Relaxed structures from a DFT study of CH3N(C)CH2C(CH)O adsorbed on Ni(111)

They can include metastable forms and reference structures, such as a clean host or a free molecule. Learned potentials proposed many of the starting structures, and made any amorphous part.

A slab (C5H6NNi64O, net moment 37.4 μB), relaxed in rev-vdW-DF2 with the first 32 atoms held:
77
Lattice="9.8909 0 0 -4.9455 8.5658 0 0 0 25" pbc="T T F"
Ni 0 0 6
Ni 2.473 0 6
Ni 4.946 0 6
Ni 7.418 0 6
Ni -1.236 2.141 6
Ni 1.236 2.141 6
Ni 3.709 2.141 6
Ni 6.182 2.141 6
Ni -2.473 4.283 6
Ni 0 4.283 6
Ni 2.473 4.283 6
Ni 4.946 4.283 6
Ni -3.709 6.424 6
Ni -1.236 6.424 6
Ni 1.236 6.424 6
Ni 3.709 6.424 6
Ni 0 1.428 8.019
Ni 2.473 1.428 8.019
Ni 4.946 1.428 8.019
Ni 7.418 1.428 8.019
Ni -1.236 3.569 8.019
Ni 1.236 3.569 8.019
Ni 3.709 3.569 8.019
Ni 6.182 3.569 8.019
Ni -2.473 5.71 8.019
Ni 0 5.71 8.019
Ni 2.473 5.71 8.019
Ni 4.946 5.71 8.019
Ni -3.709 7.852 8.019
Ni -1.236 7.852 8.019
Ni 1.236 7.852 8.019
Ni 3.709 7.852 8.019
Ni 3.708 0.714 10.037
Ni 6.191 0.705 10.019
Ni 8.667 0.719 10.023
Ni 4.951 2.841 10.046
Ni 7.412 2.835 10.046
Ni -1.228 4.982 10.027
Ni 1.24 4.982 10.035
Ni 3.711 4.989 10.027
Ni 6.192 4.989 10.024
Ni 0.004 7.138 10.012
Ni 2.477 7.13 10.019
Ni 4.951 7.138 10.023
Ni -2.469 7.15 10.029
Ni 1.254 0.712 10.055
Ni 2.489 2.843 10.051
Ni 0.011 2.866 10.059
Ni -1.22 2.143 12.038
Ni 1.237 2.159 12.032
Ni 7.397 4.244 12.019
Ni 2.508 4.261 12.034
Ni 4.952 4.3 12.026
Ni -1.257 6.37 12.015
Ni 3.72 6.417 12.02
Ni 6.166 6.397 12.005
Ni 0.034 8.518 12.03
Ni 2.518 8.544 12.003
Ni 4.934 8.562 12.021
Ni 6.2 2.112 12.096
Ni 3.732 2.168 12.135
Ni 1.281 6.417 12.059
Ni -2.516 8.542 12.107
Ni 0.006 4.293 12.223
C 0.066 5.83 13.298
C 4.829 1.293 13.463
O -1.935 8.316 13.913
C 4.287 0.056 13.999
H 5.681 1.718 14.056
N -0.159 6.255 14.553
H 1.216 7.845 14.806
C 0.135 7.662 14.903
H -1.149 4.486 15.058
C -1.044 5.505 15.448
H -2.034 5.988 15.485
H -0.168 7.809 15.953
H -0.608 5.471 16.457

A slab (C5H6NNi64O, net moment 37.3 μB), relaxed in rev-vdW-DF2 with the first 32 atoms held:
77
Lattice="9.8909 0 0 -4.9455 8.5658 0 0 0 25" pbc="T T F"
Ni 0 0 6
Ni 2.473 0 6
Ni 4.946 0 6
Ni 7.418 0 6
Ni -1.236 2.141 6
Ni 1.236 2.141 6
Ni 3.709 2.141 6
Ni 6.182 2.141 6
Ni -2.473 4.283 6
Ni 0 4.283 6
Ni 2.473 4.283 6
Ni 4.946 4.283 6
Ni -3.709 6.424 6
Ni -1.236 6.424 6
Ni 1.236 6.424 6
Ni 3.709 6.424 6
Ni 0 1.428 8.019
Ni 2.473 1.428 8.019
Ni 4.946 1.428 8.019
Ni 7.418 1.428 8.019
Ni -1.236 3.569 8.019
Ni 1.236 3.569 8.019
Ni 3.709 3.569 8.019
Ni 6.182 3.569 8.019
Ni -2.473 5.71 8.019
Ni 0 5.71 8.019
Ni 2.473 5.71 8.019
Ni 4.946 5.71 8.019
Ni -3.709 7.852 8.019
Ni -1.236 7.852 8.019
Ni 1.236 7.852 8.019
Ni 3.709 7.852 8.019
Ni 1.239 0.708 10.023
Ni 3.72 0.708 10.028
Ni 6.191 0.724 10.05
Ni -0.006 2.844 10.029
Ni 7.425 2.846 10.039
Ni 2.481 2.857 10.024
Ni 4.962 2.857 10.046
Ni -1.231 4.991 10.013
Ni 1.251 5.001 10.029
Ni 3.736 4.991 10.045
Ni 6.191 4.998 10.019
Ni -2.464 7.135 10.02
Ni 0.017 7.14 10.035
Ni 4.94 7.138 10.021
Ni 8.653 0.721 10.054
Ni 2.464 7.13 10.059
Ni 4.954 0.028 12.035
Ni 1.28 2.127 12.005
Ni 3.699 2.126 12.027
Ni -2.439 4.324 12.033
Ni 0.068 4.272 12.019
Ni 2.527 4.271 12.019
Ni 3.705 6.424 12.037
Ni -3.707 6.461 12.002
Ni -4.929 8.545 12.022
Ni 2.466 8.546 12.032
Ni -2.465 8.564 12.021
Ni -1.183 2.103 12.108
Ni 6.154 2.135 12.138
Ni 4.971 4.301 12.095
Ni -1.242 6.453 12.054
Ni 1.231 6.411 12.223
C -0.13 5.69 13.297
C 6.364 3.52 13.462
O -1.284 2.714 13.918
C 7.705 3.666 14.002
H 5.569 4.044 14.053
N -0.388 5.288 14.552
H -2.454 5.678 14.808
C -1.754 4.835 14.904
H 1.635 5.339 15.066
H 0.786 3.823 15.518
C 0.702 4.921 15.46
H -1.726 4.5 15.954
H 0.505 5.333 16.46

A slab (C5H6NNi64O, net moment 37.9 μB), relaxed in rev-vdW-DF2 with the first 32 atoms held:
77
Lattice="9.8909 0 0 -4.9455 8.5658 0 0 0 25" pbc="T T F"
Ni 0 0 6
Ni 2.473 0 6
Ni 4.946 0 6
Ni 7.418 0 6
Ni -1.236 2.141 6
Ni 1.236 2.141 6
Ni 3.709 2.141 6
Ni 6.182 2.141 6
Ni -2.473 4.283 6
Ni 0 4.283 6
Ni 2.473 4.283 6
Ni 4.946 4.283 6
Ni -3.709 6.424 6
Ni -1.236 6.424 6
Ni 1.236 6.424 6
Ni 3.709 6.424 6
Ni 0 1.428 8.019
Ni 2.473 1.428 8.019
Ni 4.946 1.428 8.019
Ni 7.418 1.428 8.019
Ni -1.236 3.569 8.019
Ni 1.236 3.569 8.019
Ni 3.709 3.569 8.019
Ni 6.182 3.569 8.019
Ni -2.473 5.71 8.019
Ni 0 5.71 8.019
Ni 2.473 5.71 8.019
Ni 4.946 5.71 8.019
Ni -3.709 7.852 8.019
Ni -1.236 7.852 8.019
Ni 1.236 7.852 8.019
Ni 3.709 7.852 8.019
Ni 1.244 0.71 10.005
Ni 6.186 0.72 10.05
Ni 8.662 0.691 9.995
Ni 0.008 2.857 10.015
Ni 2.494 2.856 10.017
Ni 7.423 2.853 10.03
Ni 3.719 4.986 10.026
Ni 0.006 7.141 10.03
Ni 2.476 7.144 10.043
Ni 4.956 7.114 10.007
Ni -2.471 7.15 10.047
Ni 3.697 0.71 10.058
Ni 4.967 2.841 10.052
Ni -1.231 4.994 10.051
Ni 1.221 4.981 10.068
Ni 6.21 4.98 10.06
Ni 4.92 0.002 12.035
Ni -1.155 2.068 11.951
Ni 1.287 2.182 12.017
Ni 3.752 2.166 12.033
Ni 2.483 4.296 12.032
Ni 4.942 4.286 12.031
Ni 1.237 6.436 12.032
Ni 3.705 6.407 12.023
Ni 6.178 6.407 12.018
Ni -1.237 6.49 12.02
Ni 4.948 8.498 12.011
Ni -2.482 4.332 12.105
Ni 0 4.312 12.138
Ni 2.468 8.549 12.076
Ni 2.447 0.023 12.218
Ni 6.194 2.145 12.154
C 1.104 0.846 13.254
C 7.507 1.66 13.471
O -1.341 3.86 13.674
C -1.313 2.524 13.895
H 7.432 0.724 14.076
N 0.588 0.929 14.493
C -0.214 2.103 14.885
H 0.45 2.975 15.013
H -3.499 7.674 15.039
C -4.087 8.474 15.503
H -0.673 1.87 15.861
H 4.857 8.058 15.882
H 1.428 0.339 16.343

A slab (C5H6NNi64O, net moment 37.2 μB), relaxed in rev-vdW-DF2 with the first 32 atoms held:
77
Lattice="9.8909 0 0 -4.9455 8.5658 0 0 0 25" pbc="T T F"
Ni 0 0 6
Ni 2.473 0 6
Ni 4.946 0 6
Ni 7.418 0 6
Ni -1.236 2.141 6
Ni 1.236 2.141 6
Ni 3.709 2.141 6
Ni 6.182 2.141 6
Ni -2.473 4.283 6
Ni 0 4.283 6
Ni 2.473 4.283 6
Ni 4.946 4.283 6
Ni -3.709 6.424 6
Ni -1.236 6.424 6
Ni 1.236 6.424 6
Ni 3.709 6.424 6
Ni 0 1.428 8.019
Ni 2.473 1.428 8.019
Ni 4.946 1.428 8.019
Ni 7.418 1.428 8.019
Ni -1.236 3.569 8.019
Ni 1.236 3.569 8.019
Ni 3.709 3.569 8.019
Ni 6.182 3.569 8.019
Ni -2.473 5.71 8.019
Ni 0 5.71 8.019
Ni 2.473 5.71 8.019
Ni 4.946 5.71 8.019
Ni -3.709 7.852 8.019
Ni -1.236 7.852 8.019
Ni 1.236 7.852 8.019
Ni 3.709 7.852 8.019
Ni 1.242 0.71 10.009
Ni 3.716 0.716 10.026
Ni 6.185 0.717 10.016
Ni 8.654 0.721 10.011
Ni 4.942 2.862 10.037
Ni 7.423 2.87 10.042
Ni -1.232 4.984 10.041
Ni 1.248 4.987 10.033
Ni 6.18 4.989 10.022
Ni -2.469 7.135 10.019
Ni 0.009 7.136 10.018
Ni 2.497 7.126 10.047
Ni 4.953 7.132 10.029
Ni 0.019 2.843 10.052
Ni 2.469 2.841 10.056
Ni 3.724 4.992 10.072
Ni 7.402 0.017 12.004
Ni 9.866 0.018 12.008
Ni 3.748 2.144 12.032
Ni 6.189 2.113 12.021
Ni 8.64 2.161 12.016
Ni 0.02 4.261 12.039
Ni 2.471 4.253 12.039
Ni -3.659 6.437 12.038
Ni -1.182 6.429 12.009
Ni 1.227 6.412 12.02
Ni 0.02 8.558 12.022
Ni 4.979 4.237 12.148
Ni -2.453 4.294 12.099
Ni 3.662 6.432 12.11
Ni -2.422 8.549 12.052
Ni 1.249 2.11 12.209
C 1.296 0.57 13.281
C 6.059 5.11 13.483
O 4.236 6.648 13.92
C 5.511 6.347 14.01
H 6.902 4.683 14.082
N 1.071 0.154 14.539
H -2.506 7.127 14.815
C -3.586 7.314 14.905
H 0.106 1.939 15.034
C 0.215 0.927 15.442
H 9.114 0.451 15.515
H -3.895 7.181 15.954
H 0.677 0.978 16.439

A slab (C5H6NNi64O, net moment 37.6 μB), relaxed in rev-vdW-DF2 with the first 32 atoms held:
77
Lattice="9.8909 0 0 -4.9455 8.5658 0 0 0 25" pbc="T T F"
Ni 0 0 6
Ni 2.473 0 6
Ni 4.946 0 6
Ni 7.418 0 6
Ni -1.236 2.141 6
Ni 1.236 2.141 6
Ni 3.709 2.141 6
Ni 6.182 2.141 6
Ni -2.473 4.283 6
Ni 0 4.283 6
Ni 2.473 4.283 6
Ni 4.946 4.283 6
Ni -3.709 6.424 6
Ni -1.236 6.424 6
Ni 1.236 6.424 6
Ni 3.709 6.424 6
Ni 0 1.428 8.019
Ni 2.473 1.428 8.019
Ni 4.946 1.428 8.019
Ni 7.418 1.428 8.019
Ni -1.236 3.569 8.019
Ni 1.236 3.569 8.019
Ni 3.709 3.569 8.019
Ni 6.182 3.569 8.019
Ni -2.473 5.71 8.019
Ni 0 5.71 8.019
Ni 2.473 5.71 8.019
Ni 4.946 5.71 8.019
Ni -3.709 7.852 8.019
Ni -1.236 7.852 8.019
Ni 1.236 7.852 8.019
Ni 3.709 7.852 8.019
Ni 1.236 0.731 10.043
Ni 3.712 0.707 10.026
Ni 6.188 0.709 10.027
Ni 8.657 0.713 10.026
Ni -0.001 2.855 10.043
Ni 2.473 2.854 10.022
Ni 4.95 2.857 10.024
Ni 7.42 2.856 10.018
Ni 3.709 4.995 10.022
Ni 6.187 4.998 10.023
Ni -2.469 7.135 10.02
Ni 4.944 7.14 10.022
Ni -1.22 4.984 10.055
Ni 1.237 4.986 10.064
Ni 0.02 7.119 10.052
Ni 2.462 7.124 10.05
Ni 0.003 0.001 12.02
Ni 4.943 0.006 12.02
Ni 3.749 2.115 12.017
Ni 6.159 2.12 12.027
Ni 2.569 4.248 12.047
Ni 4.964 4.287 12.018
Ni -3.712 6.432 12.021
Ni 3.737 6.424 12.013
Ni -1.27 6.466 12.006
Ni -2.474 8.564 12.024
Ni 2.483 8.561 12.019
Ni 1.267 2.125 12.075
Ni 8.605 2.095 12.089
Ni 7.368 4.287 12.081
Ni 1.249 6.448 12.141
Ni -0.043 4.265 12.213
C -1.383 3.501 13.296
C 1.452 3.717 13.457
H 1.403 2.748 14.02
O 1.053 6.048 14.02
C 0.753 4.787 14.138
N -1.276 3.532 14.638
H 6.978 2.274 14.933
C -0.288 4.447 15.209
C 7.602 2.962 15.515
H -0.776 5.386 15.527
H 6.965 3.759 15.938
H 0.181 3.978 16.092
H 8.087 2.413 16.337
